Relaxed structures from a DFT study of these cases:
- solid Mo(C5H5)(allyl)(CO)2; molecular crystal, 8 formula units per primitive cell, hypothetical packing copied from the Cr analogue, an ordered model of a disordered crystal
- gaseous Mo(C5H5)(allyl)(CO)2; 8 formula units per primitive cell, hypothetical packing copied from the Cr analogue, an ordered model of a disordered crystal

They can include metastable forms, forms that only their symmetry keeps from distorting, and reference structures, such as a clean host or a free molecule. Many lattices were held, and may come from another functional.

The crystal (MoC10H10O2), relaxed in rev-vdW-DF2 with the lattice free:
{"group": "P2_1/c", "cell": {"a": 12.029, "b": 13.28, "c": 12.526, "beta": 109.18}, "sites": [["C", "4e", 0.0095, 0.685, 0.1749], ["C", "4e", 0.0345, 0.687, 0.2944], ["C", "4e", 0.0719, 0.1677, 0.1828], ["C", "4e", 0.0892, 0.5625, 0.6696], ["C", "4e", 0.0951, 0.0625, 0.6557], ["C", "4e", 0.1127, 0.1648, 0.3769], ["C", "4e", 0.1249, 0.5711, 0.8852], ["C", "4e", 0.1288, 0.059, 0.8595], ["C", "4e", 0.1537, 0.0207, 0.764], ["C", "4e", 0.1637, 0.1536, 0.289], ["C", "4e", 0.3814, 0.6742, 0.5655], ["C", "4e", 0.3842, 0.0727, 0.5863], ["C", "4e", 0.3859, 0.2421, 0.152], ["C", "4e", 0.3903, 0.7456, 0.292], ["C", "4e", 0.4003, 0.5669, 0.8525], ["C", "4e", 0.4115, 0.5707, 0.5859], ["C", "4e", 0.4161, 0.1592, 0.8873], ["C", "4e", 0.4638, 0.0614, 0.8851], ["C", "4e", 0.488, 0.7294, 0.5826], ["C", "4e", 0.4912, 0.0227, 0.6443], ["H", "4e", 0.0734, 0.6966, 0.1312], ["H", "4e", 0.0764, 0.1431, 0.6475], ["H", "4e", 0.0822, 0.1647, 0.0997], ["H", "4e", 0.1058, 0.0259, 0.5815], ["H", "4e", 0.1118, 0.1393, 0.8648], ["H", "4e", 0.1206, 0.7001, 0.3569], ["H", "4e", 0.1595, 0.1611, 0.4673], ["H", "4e", 0.1655, 0.0205, 0.9407], ["H", "4e", 0.2058, 0.548, 0.2714], ["H", "4e", 0.2561, 0.1402, 0.3001], ["H", "4e", 0.2932, 0.706, 0.5414], ["H", "4e", 0.3023, 0.0415, 0.592], ["H", "4e", 0.3182, 0.5329, 0.799], ["H", "4e", 0.3237, 0.1767, 0.8713], ["H", "4e", 0.3507, 0.5089, 0.5818], ["H", "4e", 0.3763, 0.114, 0.5087], ["H", "4e", 0.3933, 0.6067, 0.9261], ["H", "4e", 0.4141, 0.5086, 0.365], ["H", "4e", 0.4904, 0.5423, 0.1979], ["H", "4e", 0.4944, 0.6898, 0.0719], ["Mo", "4e", 0.0333, 0.021, 0.269], ["Mo", "4e", 0.4985, 0.6634, 0.7558], ["O", "4e", 0.124, 0.609, 0.6067], ["O", "4e", 0.1809, 0.6245, 0.9588], ["O", "4e", 0.3158, 0.1828, 0.0996], ["O", "4e", 0.3213, 0.6884, 0.3061]]}

A free molecule (10 C, 10 H, 1 Mo and 2 O atoms), relaxed in rev-vdW-DF2:
23
pbc="F F F"
H -1.69 -2.202 -0.737
H -2.843 -0.885 -0.167
H -2.381 1.545 -0.914
H -0.918 1.86 -1.986
H -0.632 -0.598 -2.336
H 2.277 1.983 0.28
H 1.991 0.464 -1.933
H 1.968 0.377 2.442
H 1.508 -2.078 -1.151
H 1.493 -2.137 1.548
O -1.179 2.827 1.494
O -1.899 -0.964 2.66
C -0.813 1.808 1.04
C -1.261 -0.55 1.766
C -1.886 -1.133 -0.628
C -1.449 1.163 -1.334
C -1.304 -0.23 -1.555
C 2.058 0.918 0.26
C 1.919 0.115 -0.905
C 1.889 0.072 1.402
C 1.664 -1.226 -0.493
C 1.645 -1.256 0.929
Mo -0.156 0.127 0.316

A free molecule (10 C, 10 H, 1 Mo and 2 O atoms), relaxed in rev-vdW-DF2:
23
pbc="F F F"
H -1.548 1.135 -2.143
H -2.776 0.294 -1.06
H -2.521 0.554 1.501
H -1.123 1.569 2.134
H -0.687 2.418 -0.177
H 2.148 -1.875 1.338
H 2.041 0.759 1.934
H 1.883 -2.146 -1.331
H 1.717 2.121 -0.386
H 1.609 0.319 -2.406
O -1.349 -2.016 2.379
O -1.747 -2.422 -1.621
C -0.919 -1.368 1.499
C -1.167 -1.62 -0.988
C -1.817 0.81 -1.135
C -1.577 1.056 1.283
C -1.337 1.554 -0.025
C 2.015 -1.065 0.625
C 1.947 0.325 0.941
C 1.875 -1.208 -0.781
C 1.766 1.04 -0.281
C 1.72 0.093 -1.348
Mo -0.152 -0.324 0.048
